Relaxed structures from a DFT study of the reaction O-SiMe3* + O3 → O-SiMe2(OOOMe)* (oxidant's insertion; following O-H* + SiMe3(NMe2) → O-SiMe3* + HNMe2; the grafted Si is bonded to one O of the surface) on α-cristobalite SiO2(101) with 4.9 single silanols per nm²

They can include metastable forms and reference structures, such as a clean host or a free molecule. Learned potentials proposed many of the starting structures, and made any amorphous part.

A slab (C3H24O67Si33), relaxed in r2SCAN+rVV10 with the first 40 atoms held:
127
Lattice="12.8567 0 0 -2.0524 12.6918 0 0 0 27.5" pbc="T T F"
H 7.08 2.814 6
H 3.353 5.987 6
H -0.375 9.16 6
H 8.755 12.333 6
H 1.73 0.184 6.474
H 10.859 3.357 6.474
H 7.132 6.53 6.474
H 3.405 9.703 6.474
O 5.86 1.102 7.332
O 2.133 4.275 7.332
O 11.262 7.448 7.332
O 7.535 10.621 7.332
Si 6.589 2.542 7.355
Si 2.862 5.715 7.355
Si -0.866 8.888 7.355
Si 8.264 12.061 7.355
Si 2.254 0.294 7.843
O 9.266 0.518 7.774
Si 11.383 3.467 7.843
O 5.539 3.691 7.774
Si 7.656 6.64 7.843
O 1.812 6.864 7.774
Si 3.929 9.813 7.843
O 10.942 10.037 7.774
O 0 2.816 7.898
O 9.129 5.989 7.898
O 5.402 9.162 7.898
O 1.675 12.335 7.898
Si 5.232 0.017 8.345
O 2.383 1.84 8.29
Si 1.505 3.19 8.345
O 11.512 5.013 8.29
Si 10.634 6.363 8.345
O 7.785 8.186 8.29
Si 6.907 9.536 8.345
O 4.058 11.358 8.29
O 7.806 2.577 8.414
O 4.078 5.75 8.414
O 0.351 8.923 8.414
O 9.48 12.096 8.414
Si 1.648 8.064 8.848
Si 10.777 11.238 8.849
Si 9.109 1.72 8.852
O 10.408 2.679 8.862
Si 5.378 4.892 8.853
O 6.679 5.848 8.863
O 2.951 9.019 8.866
O -0.774 12.19 8.865
O 5.233 0.63 9.844
O 1.528 3.851 9.811
O 10.669 7.017 9.817
O 6.924 10.161 9.832
O 1.438 7.469 10.335
O 10.551 10.664 10.341
O 8.952 1.152 10.354
O 5.203 4.312 10.352
O 0.134 2.149 11.234
O 9.194 5.369 11.217
Si 4.612 0.429 11.321
Si 0.871 3.59 11.253
Si 9.992 6.777 11.254
O 5.456 8.57 11.32
Si 6.277 9.966 11.297
O 1.751 11.716 11.352
O -0.179 4.77 11.593
O 8.983 7.985 11.594
O 5.311 11.213 11.619
O 3.615 1.655 11.661
Si 9.445 1.391 11.88
Si 5.69 4.553 11.879
Si 1.935 7.664 11.862
Si 11.07 10.851 11.861
O -0.324 10.192 12.024
O 10.913 0.776 12.143
O 7.157 3.931 12.141
O 3.403 7.036 12.072
O 9.563 2.965 12.23
O 5.811 6.124 12.219
O 2.054 9.229 12.241
O -1.632 12.411 12.25
O 5.789 0.441 12.429
Si 12.47 1.113 12.375
O 2.039 3.654 12.363
Si 8.704 4.322 12.357
O 11.149 6.774 12.387
Si 4.927 7.468 12.386
O 7.452 9.958 12.409
Si 1.201 10.593 12.373
Si -0.394 5.9 12.734
O 8.387 0.654 12.845
Si 3.358 2.812 12.772
O 0.885 6.886 12.823
Si 8.767 9.089 12.763
O 10.04 10.088 12.846
Si 5.088 12.311 12.794
O 4.645 3.792 12.853
O -0.13 1.786 13.838
O 8.927 5.006 13.824
O 5.002 8.041 13.899
O 1.341 11.163 13.878
H 0.789 1.781 14.145
O 2.964 2.193 14.216
H 9.838 4.988 14.151
O -0.743 5.192 14.161
H 8.666 7.411 14.24
H 5.825 8.437 14.205
O 8.489 8.356 14.185
O 4.996 11.589 14.231
H -0.343 4.334 14.339
H 3.673 1.752 14.715
H 4.181 11.581 14.751
H 6.674 2.121 15.13
H 1.227 8.253 15.081
H 2.928 8.726 15.099
O 5.074 0.964 15.432
Si 1.448 10.666 15.435
C 1.958 8.901 15.572
C 6.296 1.506 15.949
H -0.942 10.563 15.897
O 2.791 11.459 16.123
H 6.999 0.703 16.165
H -0.33 12.197 16.154
C -0.107 11.14 16.303
O 4.475 0.143 16.431
H 2.028 8.601 16.618
H 6.096 2.119 16.827
H -0.051 10.947 17.375
